Computed properties of Na2MgSiSe4 (I-42m)

This crystal was modelled from Na2CdSiSe4 (I-42m; itself a constructed crystal) by replacing Cd by Mg.

Our DFT code relaxed the cell in r2SCAN, with our DFT code's soft PAW datasets, plane waves to 500 eV, Gaussian smearing of 0.02 eV. That geometry also served for the hybrid HSE06 (VASP). A copy was also relaxed with PBEsol (VASP) and the machine-learned potential MACE-MPA-0.

Computing times, on virtual CPUs of a shared AMD EPYC server
Method | k-points | One run
r2SCAN (our DFT code) | 5×5×5 | 43 s on 1 CPU
PBEsol (VASP) | 5×5×5 | not given
HSE06 (VASP) | 3×3×3 | not given
HSEsol (our DFT code) | 3×3×3 | 44 s on 1 CPU
MACE-MPA-0 | n/a | under 1 s on 1 CPU
One run is the wall time to compute the 8-atom cell from scratch, at fixed geometry with those k-points, plus any analysis of its bands, orbitals and charges, which differs between methods.

data_Na2MgSiSe4
_symmetry_space_group_name_H-M 'I-42m'
_symmetry_Int_Tables_number 121
_cell_length_a 7.567
_cell_length_b 7.567
_cell_length_c 6.533
_cell_angle_alpha 90
_cell_angle_beta 90
_cell_angle_gamma 90
loop_
_atom_site_label
_atom_site_fract_x
_atom_site_fract_y
_atom_site_fract_z
Na1 0 0.5 0
Si1 0 0 0.5
Se1 0.3303 0.3303 0.2139
Mg1 0 0 0

Si has 4 Se at 2.29 Å.

At 0 K, r2SCAN finds no imaginary vibration at the zone centre, though MACE-MPA-0 finds almost no stiffness against one strain.

Property | Method and value
Band gap (eV) | r2SCAN gives 2.83, HSE06 gives 3.15, PBEsol gives 2.12
Formation energy (eV/atom) | r2SCAN gives −1.108, PBEsol gives −0.936, MACE-MPA-0 gives −0.951
Volume per atom (Å³) | r2SCAN gives 23.38, PBEsol gives 22.64, MACE-MPA-0 gives 24.12
Mean static permittivity | r2SCAN gives 12.9, PBEsol gives 12.3
Bulk modulus (GPa) | PBEsol gives 30
Harmonic-mean electron mass (m_e) | PBEsol gives 0.188
Harmonic-mean hole mass (m_e) | r2SCAN gives 0.86, PBEsol gives 0.79
Long-wavelength refractive index | r2SCAN gives 2.22, PBEsol gives 2.41

In r2SCAN the valence edge is mainly Se p.